Relaxed structures from a DFT study of interstitial H in amorphous In-Ga-Zn oxide (In:Ga:Zn = 1:1:2)

They can include metastable forms and reference structures, such as a clean host or a free molecule. Learned potentials proposed many of the starting structures, and made any amorphous part.

A periodic cell (Ga18HIn18O90Zn36, charge +1), relaxed in HSE06:
163
Lattice="12.8108 0 0 0 12.8108 0 0 0 12.8108" pbc="T T T"
Zn 7.776 3.577 0.019
O 10.501 0.316 0.098
Zn 0.187 4.198 0.244
O 9.529 4.317 0.303
O 6.661 5.192 0.275
Ga 3.148 3.216 0.48
Zn 7.222 7.076 0.504
O 2.451 1.559 0.552
O 3.772 9.077 0.553
O 8.683 10.333 0.626
O 1.955 4.587 0.722
Zn 1.84 8.704 0.73
In 4.285 11.287 0.767
Ga 9.081 12.123 0.771
O 5.051 0.439 0.962
O 11.913 2.707 0.951
Ga 6.769 0.859 1.111
O 4.292 6.041 1.32
Ga 11.502 9.974 1.334
Zn 12.182 6.749 1.455
O 0.43 12.67 1.494
O 7.078 2.636 1.649
Ga 10.546 3.728 1.699
O 10.985 8.246 1.758
Ga 2.564 5.84 1.926
O 1.318 7.241 1.946
In 11.447 0.82 2.013
O 4.184 3.147 2.041
In 5.759 4.463 1.997
O 0.525 9.71 2.015
Zn 4.928 8.487 2.063
O 8.054 0.024 2.173
Zn 3.598 1.046 2.181
O 6.88 7.916 2.153
Zn 7.543 9.851 2.181
O 10.74 11.468 2.191
O 5.653 10.429 2.332
O 11.334 5.219 2.445
O 3.251 11.855 2.486
O 9.953 2.374 2.73
In 1.288 11.44 2.89
H 10.849 5.658 3.193
In 8.109 1.85 3.444
O 6.897 5.159 3.499
Zn 10.112 8.259 3.503
O 2.538 5.079 3.567
Ga 0.594 8.372 3.567
O 8.78 9.682 3.737
Zn 4.801 11.362 3.695
Zn 3.429 3.439 3.861
O 4.707 7.891 3.909
Zn 9.813 11.384 3.862
O 12.019 0.914 4.003
O 2.986 1.564 4.015
In 6.648 7.12 4.166
O 0.192 6.708 4.343
O 6.296 0.962 4.355
O 10.021 6.465 4.36
O 11.846 9.026 4.394
O 2.054 9.205 4.399
O 9.045 0.296 4.682
In 1.057 1.392 4.803
O 1.224 12.057 4.795
O 0.612 3.572 4.928
Ga 1.29 5.341 4.903
Zn 9.304 4.862 5.036
Ga 3.39 8.13 5.119
O 8.264 3.293 5.171
Zn 6.498 4.117 5.164
Zn 10.721 0.972 5.335
Zn 4.538 1.213 5.284
O 4.682 3.54 5.341
O 4.18 11.816 5.385
Ga 7.4 0.022 5.52
O 7.592 8.183 5.663
Ga 8.471 9.815 5.725
O 10.153 10.807 5.733
O 7.075 11.054 5.681
O 2.776 6.524 5.768
In 11.555 6.638 5.868
O 6.149 5.91 6.022
In 2.316 10.838 6.015
Zn 4.3 5.325 6.128
Ga 11.62 9.786 6.055
O 3.842 9.318 6.537
Zn 5.343 10.688 6.481
O 10.521 4.945 6.657
O 0.421 5.502 6.731
O 0.794 1.549 6.834
In 12.4 3.454 6.75
O 10.606 2.034 6.889
O 0.355 10.294 6.887
Zn 8.65 2.467 6.992
O 7.412 0.977 7.068
O 11.025 8.258 7.052
O 4.156 1.298 7.191
Zn 6.923 7.255 7.2
Zn 1.919 6.3 7.602
O 8.685 9.733 7.688
Zn 2.299 0.885 7.811
O 3.502 4.943 7.895
Zn 3.836 3.086 7.995
O 2.324 11.71 8.134
Zn 9.449 5.3 8.234
O 5.626 11.266 8.295
In 5.842 0.723 8.428
Ga 9.761 8.421 8.421
Zn 4.035 8.745 8.442
Ga 0.506 11.241 8.441
O 8.29 3.725 8.472
O 8.515 6.983 8.492
Zn 11.367 1.363 8.558
O 5.62 7.619 8.619
O 2.443 7.729 8.691
O 12.416 3.171 8.79
O 12.062 12.461 8.905
In 7.702 10.905 9.026
O 5.463 2.728 9.132
Zn 4.523 6.008 9.121
O 2.588 2.103 9.369
Zn 3.954 11.492 9.41
Ga 6.838 3.754 9.693
O 7.381 12.796 9.713
O 0.268 6.688 9.864
In 12.367 4.841 10.04
Zn 0.887 2.119 10.118
O 10.275 5.044 10.107
O 6.188 5.41 10.15
O 10.505 8.494 10.091
O 0.343 10.35 10.051
Zn 9.477 3.257 10.156
In 7.14 7.373 10.185
O 3.745 9.687 10.244
O 4.66 0.26 10.282
O 10.399 1.618 10.324
Ga 1.963 7.21 10.39
O 7.608 9.37 10.367
Zn 4.122 2.098 10.624
O 9.621 11.413 10.566
O 3.383 6.167 10.749
Zn 12.337 8.566 10.682
Zn 8.9 0.477 10.849
In 11.643 11.757 10.925
O 7.779 2.959 11.047
Zn 1.98 10.23 11.09
O 0.075 3.353 11.34
Zn 6.194 12.376 11.306
O 0.231 0.542 11.406
In 9.32 9.536 11.601
O 1.347 8.419 11.674
Ga 4.818 9.162 11.71
O 5.763 7.61 11.843
O 4.3 3.508 11.922
Zn 11.536 1.863 11.968
In 4.842 5.598 12.046
In 10.08 5.968 12.005
O 8.608 7.348 11.961
O 5.614 10.739 12.095
O 11.457 10.039 12.295
O 7.689 0.237 12.423
O 2.442 11.519 12.416
O 12.042 5.895 12.524
Ga 1.412 0.182 12.789

A periodic cell (Ga18HIn18O90Zn36, charge -1), relaxed in r2SCAN:
163
Lattice="12.8108 0 0 0 12.8108 0 0 0 12.8108" pbc="T T T"
Ga 1.465 0.192 0.031
Zn 0.422 4.093 0.321
O 6.787 5.197 0.297
Ga 3.312 3.186 0.524
Zn 7.377 7.09 0.521
O 3.843 9.064 0.489
O 8.664 10.284 0.626
O 2.464 1.596 0.662
O 2.181 4.64 0.691
Zn 1.892 8.59 0.718
O 11.828 5.334 0.752
In 4.334 11.248 0.773
Ga 9.108 12.082 0.753
O 5.057 0.431 1
O 12.102 2.576 0.973
Ga 6.788 0.826 1.17
O 4.468 6.089 1.402
Ga 11.423 9.839 1.37
Ga 10.626 3.703 1.466
O 0.498 12.586 1.544
O 7.116 2.633 1.623
O 10.82 8.169 1.941
In 11.491 0.735 2.013
In 5.897 4.452 2.033
Ga 2.728 5.834 2.007
Zn 4.951 8.317 1.962
O 0.457 9.603 1.962
O 4.287 3.164 2.129
Zn 3.614 0.984 2.239
O 9.871 2.122 2.152
O 1.751 7.366 2.176
O 6.978 7.919 2.179
Zn 7.558 9.877 2.187
O 10.694 11.398 2.182
O 8.044 12.709 2.189
O 5.675 10.36 2.333
Zn 11.504 6.342 2.361
O 3.279 11.784 2.514
O 10.291 4.893 2.818
In 1.324 11.268 2.92
In 8.281 1.87 3.392
Ga 0.614 8.293 3.483
O 2.514 4.963 3.597
O 7.012 5.205 3.559
Zn 10.055 8.37 3.696
Zn 4.82 11.229 3.716
O 4.695 7.872 3.85
O 8.748 9.811 3.949
Zn 9.809 11.498 3.886
O 2.975 1.542 4.026
Zn 3.521 3.391 3.957
O 12.72 6.528 4.023
O 11.876 0.926 4.054
Zn 9.044 4.998 4.213
In 6.681 7.188 4.216
O 6.23 1.04 4.266
O 11.921 8.984 4.436
O 1.989 9.282 4.376
O 9.029 0.36 4.703
In 0.974 1.361 4.713
O 0.482 3.526 4.831
Ga 1.145 5.281 4.792
O 9.503 6.839 4.759
O 1.175 12.027 4.787
O 8.308 3.328 5.028
Ga 3.38 8.234 5.037
Zn 4.489 0.977 5.223
Zn 6.551 4.093 5.282
O 4.163 11.757 5.373
Ga 7.35 0.204 5.483
O 4.678 3.661 5.497
Zn 10.843 0.427 5.642
O 2.714 6.642 5.655
Ga 8.193 9.887 5.746
O 6.976 11.253 5.684
O 10.615 11.263 5.705
In 11.354 6.59 5.829
O 6.977 8.521 5.786
Zn 4.28 5.551 6.039
O 6.181 5.933 6.016
Ga 11.749 9.885 6.039
In 2.287 10.895 6.101
Zn 5.339 10.627 6.527
O 0.422 5.585 6.559
O 3.804 9.329 6.551
In 12.262 3.373 6.651
O 0.782 1.507 6.756
O 10.646 4.874 6.787
O 10.607 1.887 6.904
Zn 8.761 2.594 6.879
O 7.381 1.17 7.019
O 11.043 8.348 6.956
O 0.438 10.28 7.025
O 4.145 1.277 7.112
Zn 6.89 7.253 7.24
Zn 1.901 6.366 7.488
O 8.761 9.905 7.541
Zn 4.068 3.187 7.562
Zn 2.278 1.015 7.82
O 3.507 5.011 7.806
Zn 9.466 5.32 8.237
O 2.326 11.799 8.21
O 8.225 3.85 8.293
Ga 9.787 8.52 8.305
O 5.652 11.3 8.306
In 5.85 0.763 8.386
O 8.543 7.068 8.396
Zn 4.022 8.718 8.454
Ga 0.511 11.287 8.566
Zn 11.304 1.396 8.657
O 12.491 3.071 8.714
O 5.597 7.591 8.672
O 2.412 7.715 8.684
O 5.448 2.817 8.998
O 12.012 12.477 8.994
Zn 4.541 5.945 9.116
In 7.79 10.982 9.059
O 2.572 2.175 9.357
Zn 3.969 11.544 9.432
Ga 6.911 3.742 9.576
O 7.39 0.083 9.692
In 12.392 4.78 9.802
O 10.523 8.737 9.932
O 0.279 6.629 9.988
O 10.341 5.149 10.105
Zn 0.931 2.123 10.205
O 6.234 5.381 10.152
In 7.216 7.321 10.189
O 3.778 9.707 10.222
O 0.341 10.389 10.178
O 4.675 0.346 10.261
O 7.592 9.355 10.287
O 10.414 1.723 10.415
Ga 1.986 7.172 10.395
Zn 4.134 2.243 10.483
O 9.52 11.447 10.55
Zn 9.59 3.447 10.644
O 3.449 6.168 10.764
Zn 12.266 8.56 10.844
Zn 8.88 0.597 10.852
O 7.751 2.883 10.964
In 11.575 11.784 11.033
Zn 2.017 10.23 11.132
O 0.085 3.468 11.332
Zn 6.195 12.467 11.293
O 0.306 0.583 11.448
In 9.302 9.495 11.563
O 1.415 8.407 11.68
Ga 4.906 9.178 11.655
O 4.447 3.483 11.947
O 8.68 7.314 11.925
O 5.845 7.619 11.869
Zn 11.612 1.873 12.006
H 11.538 7.456 12.016
In 4.94 5.604 12.059
In 10.413 6.079 12.104
O 5.669 10.783 12.053
O 11.379 9.999 12.334
O 7.706 0.264 12.443
O 2.518 11.555 12.412
O 9.654 4.111 12.67
O 10.591 0.131 12.777
Zn 7.787 3.528 12.774

A periodic cell (Ga18HIn18O90Zn36, charge -1), relaxed in HSE06:
163
Lattice="12.8108 0 0 0 12.8108 0 0 0 12.8108" pbc="T T T"
Ga 1.464 0.187 0.04
Zn 0.393 4.1 0.317
O 6.768 5.2 0.3
Ga 3.301 3.194 0.532
Zn 7.354 7.095 0.512
O 3.836 9.081 0.489
O 2.474 1.592 0.646
O 8.666 10.289 0.609
O 2.15 4.619 0.729
O 11.802 5.341 0.73
Zn 1.89 8.58 0.72
In 4.328 11.268 0.756
Ga 9.117 12.079 0.758
O 5.067 0.426 1.018
O 12.083 2.573 0.976
Ga 6.795 0.825 1.168
O 4.45 6.047 1.401
Ga 11.429 9.839 1.371
Ga 10.607 3.69 1.457
O 7.115 2.629 1.628
O 0.503 12.597 1.557
In 11.493 0.735 2.014
In 5.89 4.446 2.023
Ga 2.718 5.826 2.019
O 10.826 8.185 1.96
Zn 4.962 8.402 1.976
O 0.462 9.611 1.975
O 4.284 3.168 2.131
Zn 3.601 0.989 2.233
O 9.874 2.109 2.166
O 1.753 7.363 2.18
O 6.969 7.93 2.177
Zn 7.571 9.88 2.182
O 10.696 11.398 2.177
O 8.049 12.713 2.183
Zn 11.478 6.341 2.346
O 5.684 10.39 2.314
O 3.271 11.785 2.495
O 10.267 4.888 2.786
In 1.326 11.274 2.92
In 8.286 1.854 3.392
O 6.995 5.217 3.54
Ga 0.622 8.293 3.489
O 2.494 4.964 3.62
Zn 10.079 8.374 3.726
Zn 4.824 11.271 3.692
O 4.697 7.932 3.85
Zn 9.835 11.487 3.895
O 11.884 0.889 4.047
O 2.958 1.549 4.026
Zn 3.518 3.392 3.953
O 12.705 6.528 4.003
O 8.762 9.813 3.957
Zn 9.038 5.006 4.188
In 6.638 7.185 4.198
O 6.232 1.022 4.273
O 1.991 9.288 4.38
O 11.942 8.979 4.459
O 9.024 0.351 4.703
In 0.963 1.354 4.711
Ga 1.069 5.229 4.737
O 0.391 3.5 4.799
O 9.575 6.811 4.763
O 1.194 12.03 4.779
O 8.308 3.324 5.007
Ga 3.39 8.267 5.051
Zn 4.48 0.985 5.227
Zn 6.558 4.104 5.265
O 4.149 11.767 5.356
Ga 7.351 0.191 5.483
O 4.687 3.652 5.486
Zn 10.837 0.432 5.638
O 2.781 6.679 5.669
Ga 8.179 9.878 5.74
O 6.966 11.242 5.678
O 10.635 11.263 5.711
O 7.024 8.477 5.76
In 11.378 6.588 5.853
Zn 4.292 5.544 6.036
O 6.189 5.932 5.996
Ga 11.757 9.882 6.052
In 2.281 10.906 6.1
O 0.455 5.578 6.509
Zn 5.314 10.687 6.539
O 3.798 9.367 6.564
O 0.822 1.55 6.74
In 12.265 3.365 6.662
O 10.611 1.889 6.907
Zn 8.753 2.59 6.872
O 10.707 4.897 6.859
O 7.387 1.152 7.019
O 11.05 8.347 6.968
O 0.443 10.295 7.029
O 4.172 1.273 7.124
Zn 6.889 7.242 7.234
Zn 1.941 6.349 7.448
Zn 4.117 3.187 7.544
O 8.756 9.903 7.533
Zn 2.298 1.028 7.827
O 3.533 5 7.806
O 2.327 11.807 8.205
O 8.205 3.866 8.271
Zn 9.462 5.321 8.257
Ga 9.781 8.519 8.304
O 5.668 11.318 8.315
In 5.875 0.77 8.402
O 8.538 7.073 8.406
Zn 4.003 8.712 8.454
Ga 0.52 11.294 8.571
Zn 11.298 1.397 8.666
O 12.499 3.07 8.716
O 5.594 7.595 8.664
O 2.415 7.676 8.693
O 5.464 2.816 8.999
O 12.033 12.487 9.008
Zn 4.527 5.956 9.13
In 7.797 10.97 9.053
O 2.57 2.15 9.386
Zn 3.98 11.558 9.432
Ga 6.911 3.765 9.569
O 7.415 0.061 9.687
In 12.372 4.761 9.812
O 10.518 8.734 9.928
O 0.273 6.594 10.009
O 10.337 5.134 10.123
Zn 0.928 2.115 10.219
O 6.232 5.397 10.154
In 7.199 7.337 10.186
O 3.772 9.717 10.218
O 0.34 10.391 10.174
O 4.705 0.354 10.258
O 7.611 9.356 10.281
O 10.409 1.721 10.42
Ga 1.974 7.149 10.399
Zn 4.144 2.248 10.482
O 9.547 11.43 10.542
Zn 9.579 3.433 10.673
O 3.441 6.162 10.782
Zn 12.261 8.541 10.834
Zn 8.906 0.555 10.857
O 7.733 2.909 10.958
In 11.588 11.768 11.033
Zn 2.011 10.218 11.134
O 0.074 3.459 11.332
Zn 6.215 12.463 11.291
O 0.301 0.566 11.463
In 9.312 9.491 11.558
O 1.415 8.394 11.678
Ga 4.885 9.184 11.656
O 8.665 7.314 11.92
O 5.826 7.627 11.857
Zn 11.616 1.851 12.011
O 4.427 3.498 11.955
H 11.493 7.463 12.038
O 5.649 10.787 12.042
In 4.933 5.606 12.065
In 10.388 6.075 12.096
O 11.382 9.998 12.338
O 7.713 0.267 12.445
O 2.512 11.555 12.41
O 9.637 4.107 12.673
O 10.593 0.12 12.777
Zn 7.767 3.535 12.771

A periodic cell (Ga18HIn18O90Zn36, charge -1), relaxed in r2SCAN:
163
Lattice="12.8108 0 0 0 12.8108 0 0 0 12.8108" pbc="T T T"
Ga 1.454 0.199 0.037
O 10.606 0.204 0.037
Zn 0.179 4.386 0.191
O 6.747 5.171 0.214
O 11.894 5.995 0.347
O 3.759 9.134 0.435
Ga 3.169 3.226 0.539
Zn 7.22 7.083 0.478
O 8.668 10.323 0.628
O 2.389 1.609 0.716
O 1.987 4.638 0.748
Zn 1.845 8.553 0.719
In 4.312 11.328 0.678
Ga 9.123 12.105 0.767
O 5.039 0.499 0.887
O 12.024 2.726 0.995
Ga 6.781 0.822 1.05
O 4.418 5.957 1.332
Ga 10.429 3.527 1.55
Ga 11.399 9.822 1.463
O 0.517 12.481 1.538
O 7.132 2.611 1.568
Zn 4.843 8.512 1.936
In 11.554 0.695 1.977
In 5.872 4.426 1.969
Ga 2.717 5.793 2.015
O 6.732 8.033 1.978
O 4.255 3.131 2.089
O 0.411 9.521 2.101
O 8.003 12.75 2.143
Zn 3.636 1.024 2.207
Zn 11.455 6.431 2.195
O 10.74 8.257 2.169
Zn 7.518 9.884 2.152
O 5.667 10.512 2.204
O 10.687 11.416 2.196
O 2.022 7.455 2.251
O 9.933 2.034 2.459
O 10.169 5.014 2.532
O 3.28 11.835 2.457
In 1.386 11.196 2.967
In 8.131 1.789 3.399
H 8.359 7.138 3.444
O 6.938 5.18 3.505
Ga 0.734 8.172 3.549
O 2.549 4.865 3.603
O 0.002 6.354 3.623
Zn 4.806 11.236 3.641
Zn 9.683 8.124 3.762
O 4.788 8.152 3.849
O 8.591 9.824 3.874
Zn 9.831 11.398 3.901
O 12.017 0.678 4.009
Zn 3.688 3.373 3.978
O 3.082 1.542 4.053
Zn 9.027 5.108 4.064
In 6.699 7.342 4.149
O 6.322 0.917 4.347
O 2.066 9.374 4.338
Ga 0.942 4.999 4.433
O 0.165 3.346 4.632
O 9.092 0.298 4.722
In 1.071 1.326 4.692
O 1.383 12.064 4.805
O 8.402 3.357 4.95
O 12.279 8.472 4.922
Ga 3.451 8.352 5.037
O 9.864 6.587 5.054
Zn 4.537 0.854 5.239
Zn 10.755 1.084 5.291
Zn 6.678 4.218 5.254
O 4.361 11.655 5.376
O 4.824 3.703 5.495
Ga 7.46 0.19 5.628
O 2.922 6.743 5.612
O 10.334 10.603 5.641
Ga 8.502 9.932 5.845
O 6.292 6.07 5.941
O 6.975 8.761 5.859
Zn 4.408 5.618 5.977
In 11.645 6.647 6.038
Ga 11.776 9.664 6.234
In 2.386 10.932 6.171
O 7.332 11.326 6.249
O 0.626 5.427 6.268
Zn 5.56 10.406 6.445
O 3.803 9.361 6.615
O 1.007 1.701 6.707
In 12.477 3.409 6.716
Zn 8.723 2.702 6.849
O 10.635 2.114 6.865
O 7.375 1.318 7.045
O 0.432 10.422 7.011
O 4.181 1.253 7.104
Zn 6.897 7.387 7.223
Zn 2.044 6.29 7.296
Zn 4.238 3.192 7.417
O 11.255 8.253 7.378
O 11.174 5.132 7.546
O 3.58 4.982 7.719
O 8.887 9.736 7.734
Zn 2.341 1.075 7.916
O 8.102 3.992 8.146
O 2.331 11.846 8.232
Zn 9.404 5.369 8.255
O 5.545 11.238 8.269
In 5.865 0.733 8.389
O 8.481 7.066 8.462
Ga 9.85 8.4 8.545
Zn 3.889 8.663 8.46
Zn 11.316 1.426 8.618
O 2.268 7.604 8.642
O 5.536 7.61 8.642
Ga 0.513 11.359 8.577
O 12.559 3.009 8.756
In 7.586 10.829 8.871
O 5.426 2.798 8.984
O 12.023 12.535 9.002
Zn 4.491 5.947 9.089
Zn 3.955 11.534 9.441
O 2.54 2.066 9.535
Ga 6.869 3.784 9.499
In 12.13 4.866 9.584
O 7.445 12.742 9.599
O 6.165 5.384 10.126
O 4.745 0.327 10.244
O 10.114 5.113 10.186
O 0.099 6.616 10.225
In 7.131 7.334 10.175
O 10.503 8.405 10.247
O 3.701 9.678 10.193
O 0.317 10.427 10.181
Zn 0.893 2.306 10.292
O 7.582 9.355 10.315
O 10.385 1.667 10.372
Ga 1.856 7.09 10.374
Zn 4.163 2.208 10.518
O 9.669 11.386 10.631
Zn 8.936 0.429 10.742
Zn 9.548 3.341 10.663
O 3.359 6.135 10.717
O 7.681 2.884 10.87
Zn 12.304 8.607 10.922
Zn 2 10.22 11.131
In 11.646 11.815 11.096
Zn 6.268 12.388 11.223
O 12.654 3.601 11.28
O 0.251 0.644 11.516
Ga 4.829 9.166 11.628
In 9.271 9.522 11.607
O 1.383 8.4 11.68
O 5.738 7.591 11.805
Zn 11.574 1.953 12.006
O 4.328 3.486 11.967
In 4.859 5.572 12.015
O 8.609 7.316 11.974
O 5.634 10.758 11.979
In 10.172 5.996 12.089
O 2.523 11.622 12.311
O 7.749 0.247 12.368
O 11.443 9.894 12.419
Zn 7.696 3.508 12.675
O 9.626 3.965 12.703

A periodic cell (Ga18HIn18O90Zn36, charge -1), relaxed in HSE06:
163
Lattice="12.8108 0 0 0 12.8108 0 0 0 12.8108" pbc="T T T"
Ga 1.453 0.193 0.046
O 10.608 0.208 0.06
Zn 0.162 4.38 0.19
O 6.729 5.165 0.217
O 11.858 5.98 0.332
O 3.767 9.141 0.429
Ga 3.161 3.235 0.539
Zn 7.204 7.079 0.469
O 8.673 10.33 0.618
O 2.399 1.606 0.694
Zn 1.865 8.545 0.712
In 4.308 11.332 0.667
O 1.967 4.627 0.762
Ga 9.127 12.107 0.766
O 5.049 0.483 0.902
O 12.007 2.721 1.002
Ga 6.785 0.815 1.059
O 4.397 5.921 1.316
Ga 11.408 9.823 1.473
O 0.519 12.493 1.55
O 7.122 2.602 1.579
Ga 10.418 3.515 1.558
Zn 4.857 8.541 1.946
In 11.553 0.694 1.984
In 5.856 4.422 1.962
Ga 2.703 5.787 2.018
O 6.736 8.028 1.978
O 4.246 3.133 2.086
O 0.414 9.528 2.124
Zn 7.516 9.88 2.141
O 8.012 12.753 2.143
Zn 3.624 1.025 2.196
Zn 11.443 6.433 2.185
O 2.052 7.465 2.249
O 10.748 8.266 2.184
O 5.661 10.518 2.185
O 10.696 11.414 2.205
O 3.265 11.827 2.436
O 9.935 2.034 2.488
O 10.156 5.011 2.518
In 1.379 11.206 2.966
In 8.128 1.784 3.401
O 6.908 5.18 3.489
H 8.347 7.102 3.463
O 2.529 4.866 3.607
O 0.029 6.358 3.562
Ga 0.75 8.169 3.55
Zn 4.777 11.23 3.618
Zn 9.672 8.124 3.763
O 4.807 8.187 3.864
O 8.576 9.816 3.867
Zn 9.813 11.387 3.898
O 12.035 0.705 4.002
Zn 3.662 3.371 3.972
O 3.073 1.536 4.051
Zn 9.033 5.112 4.062
In 6.695 7.342 4.153
O 2.078 9.379 4.337
O 6.34 0.938 4.367
Ga 0.913 5.004 4.42
O 9.099 0.298 4.724
In 1.073 1.327 4.706
O 0.157 3.352 4.651
O 1.38 12.064 4.799
O 8.393 3.358 4.943
O 9.898 6.582 5.043
Ga 3.458 8.361 5.039
O 12.34 8.428 4.972
Zn 4.535 0.85 5.239
Zn 6.664 4.218 5.223
Zn 10.75 1.123 5.259
O 4.341 11.653 5.357
O 4.815 3.699 5.481
Ga 7.473 0.195 5.633
O 2.947 6.751 5.608
O 10.331 10.546 5.617
Ga 8.491 9.928 5.842
O 6.297 6.069 5.93
O 6.997 8.742 5.86
Zn 4.417 5.611 5.977
In 11.634 6.651 6.082
Ga 11.783 9.645 6.234
In 2.371 10.928 6.159
O 7.316 11.32 6.202
O 0.611 5.444 6.253
Zn 5.545 10.433 6.435
O 3.793 9.376 6.615
O 1.038 1.731 6.702
In 12.489 3.417 6.725
Zn 8.727 2.712 6.848
O 10.65 2.131 6.853
O 0.42 10.436 7.006
O 4.21 1.249 7.11
O 7.409 1.297 7.066
Zn 6.896 7.377 7.223
Zn 2.057 6.281 7.275
Zn 4.263 3.194 7.405
O 11.233 8.263 7.391
O 11.184 5.141 7.574
O 3.594 4.982 7.717
O 8.874 9.766 7.741
Zn 2.363 1.075 7.912
O 8.123 3.992 8.167
O 2.328 11.844 8.216
Zn 9.412 5.383 8.29
O 5.557 11.246 8.261
In 5.89 0.745 8.397
O 8.482 7.08 8.478
Zn 3.885 8.665 8.456
Zn 11.311 1.43 8.614
O 2.287 7.579 8.643
O 5.539 7.615 8.643
Ga 9.832 8.431 8.556
Ga 0.514 11.365 8.573
O 12.558 3.021 8.754
In 7.558 10.813 8.88
O 5.442 2.804 8.976
O 12.041 12.548 9.008
Zn 4.48 5.957 9.098
Zn 3.964 11.546 9.424
O 2.536 2.055 9.539
Ga 6.869 3.801 9.5
In 12.124 4.856 9.607
O 7.453 12.719 9.602
O 6.167 5.396 10.125
O 4.762 0.336 10.227
O 10.121 5.098 10.21
O 0.112 6.598 10.212
In 7.123 7.344 10.177
O 10.503 8.435 10.246
O 3.704 9.691 10.186
O 0.322 10.434 10.175
Zn 0.885 2.292 10.284
O 7.605 9.351 10.318
O 10.379 1.665 10.371
Ga 1.858 7.081 10.37
Zn 4.162 2.218 10.504
Zn 8.948 0.405 10.743
Zn 9.526 3.326 10.664
O 3.358 6.134 10.73
O 9.702 11.386 10.662
O 7.661 2.9 10.875
Zn 12.305 8.604 10.921
Zn 2.001 10.215 11.126
In 11.666 11.808 11.098
Zn 6.272 12.4 11.228
O 12.654 3.586 11.28
O 0.246 0.627 11.528
Ga 4.822 9.172 11.625
In 9.286 9.527 11.613
O 1.389 8.393 11.674
O 5.729 7.597 11.792
Zn 11.574 1.941 12.011
O 4.311 3.495 11.963
In 4.855 5.57 12.013
O 8.608 7.306 11.975
O 5.616 10.767 11.963
In 10.13 5.958 12.112
O 2.515 11.615 12.317
O 7.749 0.253 12.375
O 11.459 9.896 12.433
Zn 7.678 3.501 12.685
O 9.608 3.941 12.715
